Relaxed structures: Pm-3m Ca3PN(110) on P-4m2 InGaAs2(112) [zincblende (110)]

3 cells of Ca3PN(110) on 2 of InGaAs2(112), with [1-11] along [11-1]; the film is strained by +2.3% and +1.5% in the plane and −0.9% along its normal. The learned potential PET-MAD placed the film on the substrate, for up to three pairs of terminations. DFT then relaxed up to 6 Å on each side of the interface, with the rest of the substrate held and the rest of the film rigid, and the same atoms of each slab alone.

The interface (44 As, 63 Ca, 22 Ga, 22 In, 21 N and 21 P atoms), relaxed in r2SCAN+rVV10:
193
Lattice="0 8.3214 0 -11.6777 0 0 0 0 60.48" pbc="T T F"
As -7.367 1.678 7.64
As -1.529 1.678 7.64
As -7.596 6.077 7.801
As -1.758 6.077 7.801
In -6.252 3.92 8.379
In -0.413 3.92 8.379
Ga -6.257 8.002 8.445
Ga -0.419 8.002 8.445
In -8.735 1.801 9.914
In -2.896 1.801 9.914
Ga -8.751 5.968 9.991
Ga -2.912 5.968 9.991
As -10.212 7.96 9.981
As -4.373 7.96 9.981
As -10.202 3.971 10.15
As -4.363 3.971 10.15
As -7.308 5.916 12.032
As -1.469 5.916 12.032
Ga -5.856 3.903 12.145
Ga -0.017 3.903 12.145
As -7.345 1.921 12.174
As -1.506 1.921 12.174
In -5.857 8.094 12.15
In -0.018 8.094 12.15
As -10.218 3.852 14.121
As -4.379 3.852 14.121
Ga -8.758 1.857 14.204
Ga -2.919 1.857 14.204
In -8.758 6.018 14.204
In -2.919 6.018 14.204
As -10.218 8.183 14.288
As -4.379 8.183 14.288
As -7.299 1.804 16.201
As -1.46 1.804 16.201
In -5.839 3.969 16.285
In 0 3.969 16.285
Ga -5.839 8.13 16.285
Ga 0 8.13 16.285
As -7.299 6.135 16.368
As -1.46 6.135 16.368
As -10.218 8.077 18.281
As -4.379 8.077 18.281
In -8.758 1.921 18.365
In -2.919 1.921 18.365
As -10.218 4.086 18.448
As -4.379 4.086 18.448
Ga -8.758 6.082 18.365
Ga -2.919 6.082 18.365
Ga -5.839 4.033 20.445
Ga 0 4.033 20.445
As -7.299 6.028 20.361
As -1.46 6.028 20.361
In -5.839 8.194 20.445
In 0 8.194 20.445
As -7.299 2.038 20.529
As -1.46 2.038 20.529
As -10.218 3.98 22.441
As -4.379 3.98 22.441
Ga -8.758 1.985 22.525
Ga -2.919 1.985 22.525
In -8.758 6.145 22.525
In -2.919 6.145 22.525
As -10.218 8.311 22.609
As -4.379 8.311 22.609
As -7.338 1.878 24.548
As -1.462 1.938 24.528
In -5.842 4.024 24.596
As -1.384 6.27 24.627
Ga -5.835 8.23 24.567
In -11.642 4.073 24.668
As -7.281 6.224 24.666
Ga -11.644 8.295 24.679
Ga -8.891 6.262 26.538
As -4.255 8.15 26.495
Ga -2.764 6.155 26.638
In -8.895 2.019 26.664
As -4.237 4.157 26.711
In -2.727 1.938 26.825
As -10.256 4.228 26.909
As -10.389 8.169 26.863
Ga -6.223 4.333 28.04
In -6.197 0.123 28.12
As -7.584 6.265 28.63
As -7.288 2.34 28.845
As -1.712 5.9 28.788
As -1.296 1.952 28.974
Ga -0.001 4.08 29.077
In -0.164 7.84 29.4
Ca -9.701 1.537 30.547
Ca -2.722 3.974 30.702
Ca -5.927 6.54 30.967
Ca -9.191 6.219 31.375
N -11.039 8.076 31.382
P -11.165 3.92 31.475
Ca -5.981 2.992 31.628
Ca -1.831 0.937 31.894
N -3.682 2.377 32.021
N -7.236 4.965 31.971
P -7.499 0.518 32.246
P -3.487 6.386 32.337
Ca -0.744 6.089 33.267
Ca -4.659 0.588 33.373
Ca -8.64 3.615 33.438
Ca -10.226 0.407 33.613
Ca -3.275 3.708 33.812
Ca -6.603 6.096 33.871
N -9.488 2.126 35.095
N -1.641 4.927 35.141
P -1.575 0.787 35.217
Ca -7.387 0.9 35.223
Ca -11.493 3.422 35.245
P -9.477 6.218 35.217
Ca -3.444 6.564 35.283
N -5.516 7.734 35.26
P -5.684 3.533 35.433
Ca -10.392 0.799 36.855
Ca -4.553 0.799 36.855
Ca -8.446 3.573 36.855
Ca -2.607 3.573 36.855
Ca -6.5 6.347 36.855
Ca -0.661 6.347 36.855
P -7.473 0.799 38.501
Ca -1.634 0.799 38.501
N -3.58 2.186 38.501
P -11.365 3.573 38.501
Ca -5.526 3.573 38.501
N -7.473 4.96 38.501
Ca -9.419 6.347 38.501
P -3.58 6.347 38.501
N -11.365 7.734 38.501
Ca -10.392 0.799 40.148
Ca -4.553 0.799 40.148
Ca -8.446 3.573 40.148
Ca -2.607 3.573 40.148
Ca -6.5 6.347 40.148
Ca -0.661 6.347 40.148
Ca -7.473 0.799 41.794
P -1.634 0.799 41.794
N -9.419 2.186 41.794
Ca -11.365 3.573 41.794
P -5.526 3.573 41.794
N -1.634 4.96 41.794
P -9.419 6.347 41.794
Ca -3.58 6.347 41.794
N -5.526 7.734 41.794
Ca -10.392 0.799 43.441
Ca -4.553 0.799 43.441
Ca -8.446 3.573 43.441
Ca -2.607 3.573 43.441
Ca -6.5 6.347 43.441
Ca -0.661 6.347 43.441
P -7.473 0.799 45.087
Ca -1.634 0.799 45.087
N -3.58 2.186 45.087
P -11.365 3.573 45.087
Ca -5.526 3.573 45.087
N -7.473 4.96 45.087
Ca -9.419 6.347 45.087
P -3.58 6.347 45.087
N -11.365 7.734 45.087
Ca -10.392 0.799 46.734
Ca -4.553 0.799 46.734
Ca -8.446 3.573 46.734
Ca -2.607 3.573 46.734
Ca -6.5 6.347 46.734
Ca -0.661 6.347 46.734
P -1.674 0.754 48.277
P -5.567 3.528 48.277
P -9.459 6.302 48.277
Ca -7.448 0.833 48.367
N -9.439 2.154 48.386
Ca -11.341 3.606 48.367
N -1.654 4.928 48.386
Ca -3.555 6.38 48.367
N -5.546 7.702 48.386
Ca -10.598 0.503 49.69
Ca -2.813 3.276 49.69
Ca -6.706 6.05 49.69
Ca -4.777 0.482 50.363
Ca -8.669 3.255 50.363
Ca -0.884 6.029 50.363
P -7.625 0.576 51.447
P -11.518 3.35 51.447
P -3.733 6.124 51.447
Ca -1.75 0.638 51.543
Ca -5.642 3.412 51.543
Ca -9.535 6.185 51.543
N -3.548 2.241 51.621
N -7.44 5.015 51.621
N -11.333 7.788 51.621
Ca -10.226 1.034 52.753
Ca -2.441 3.808 52.753
Ca -6.334 6.582 52.753

The strained slab of Pm-3m Ca3PN(110) alone (63 Ca, 21 N and 21 P atoms), relaxed in r2SCAN+rVV10:
105
Lattice="0 8.3214 0 -11.6777 0 0 0 0 35.84" pbc="T T F"
Ca -10.108 1.075 6.949
Ca -2.319 3.849 6.951
Ca -6.212 6.624 6.951
Ca -1.664 0.64 8.134
N -3.441 2.263 8.052
Ca -5.545 3.422 8.142
N -7.332 5.038 8.056
N -11.229 7.812 8.054
P -7.528 0.595 8.232
P -11.423 3.361 8.242
P -3.633 6.144 8.235
Ca -9.431 6.211 8.158
Ca -4.683 0.496 9.367
Ca -8.574 3.266 9.359
Ca -0.786 6.04 9.362
Ca -10.532 0.514 10
Ca -2.722 3.269 9.999
Ca -6.613 6.04 10.002
Ca -7.373 0.819 11.334
N -9.365 2.145 11.307
Ca -11.255 3.608 11.341
N -1.577 4.917 11.308
Ca -3.472 6.375 11.338
N -5.471 7.689 11.308
P -1.607 0.724 11.391
P -5.492 3.498 11.389
P -9.386 6.28 11.39
Ca -10.31 0.794 12.981
Ca -4.471 0.794 12.981
Ca -8.363 3.568 12.981
Ca -2.525 3.568 12.981
Ca -6.417 6.341 12.981
Ca -0.578 6.341 12.981
P -7.39 0.794 14.628
Ca -1.551 0.794 14.628
N -3.498 2.181 14.628
P -11.283 3.568 14.628
Ca -5.444 3.568 14.628
N -7.39 4.955 14.628
Ca -9.337 6.341 14.628
P -3.498 6.341 14.628
N -11.283 7.728 14.628
Ca -10.31 0.794 16.274
Ca -4.471 0.794 16.274
Ca -8.363 3.568 16.274
Ca -2.525 3.568 16.274
Ca -6.417 6.341 16.274
Ca -0.578 6.341 16.274
Ca -7.39 0.794 17.921
P -1.551 0.794 17.921
N -9.337 2.181 17.921
Ca -11.283 3.568 17.921
P -5.444 3.568 17.921
N -1.551 4.955 17.921
P -9.337 6.341 17.921
Ca -3.498 6.341 17.921
N -5.444 7.728 17.921
Ca -10.31 0.794 19.568
Ca -4.471 0.794 19.568
Ca -8.363 3.568 19.568
Ca -2.525 3.568 19.568
Ca -6.417 6.341 19.568
Ca -0.578 6.341 19.568
P -7.39 0.794 21.214
Ca -1.551 0.794 21.214
N -3.498 2.181 21.214
P -11.283 3.568 21.214
Ca -5.444 3.568 21.214
N -7.39 4.955 21.214
Ca -9.337 6.341 21.214
P -3.498 6.341 21.214
N -11.283 7.728 21.214
Ca -10.31 0.794 22.861
Ca -4.471 0.794 22.861
Ca -8.363 3.568 22.861
Ca -2.525 3.568 22.861
Ca -6.417 6.341 22.861
Ca -0.578 6.341 22.861
P -1.592 0.749 24.404
P -5.484 3.523 24.404
P -9.377 6.297 24.404
Ca -7.366 0.827 24.493
N -9.357 2.149 24.513
Ca -11.258 3.601 24.493
N -1.572 4.923 24.513
Ca -3.473 6.375 24.493
N -5.464 7.697 24.513
Ca -10.516 0.497 25.817
Ca -2.731 3.271 25.817
Ca -6.623 6.045 25.817
Ca -4.695 0.476 26.49
Ca -8.587 3.25 26.49
Ca -0.802 6.024 26.49
P -7.543 0.571 27.574
P -11.436 3.345 27.574
P -3.651 6.119 27.574
Ca -1.667 0.633 27.67
N -3.465 2.236 27.748
Ca -5.56 3.406 27.67
N -7.358 5.01 27.748
Ca -9.452 6.18 27.67
N -11.251 7.783 27.748
Ca -10.144 1.029 28.879
Ca -2.359 3.803 28.879
Ca -6.252 6.577 28.879
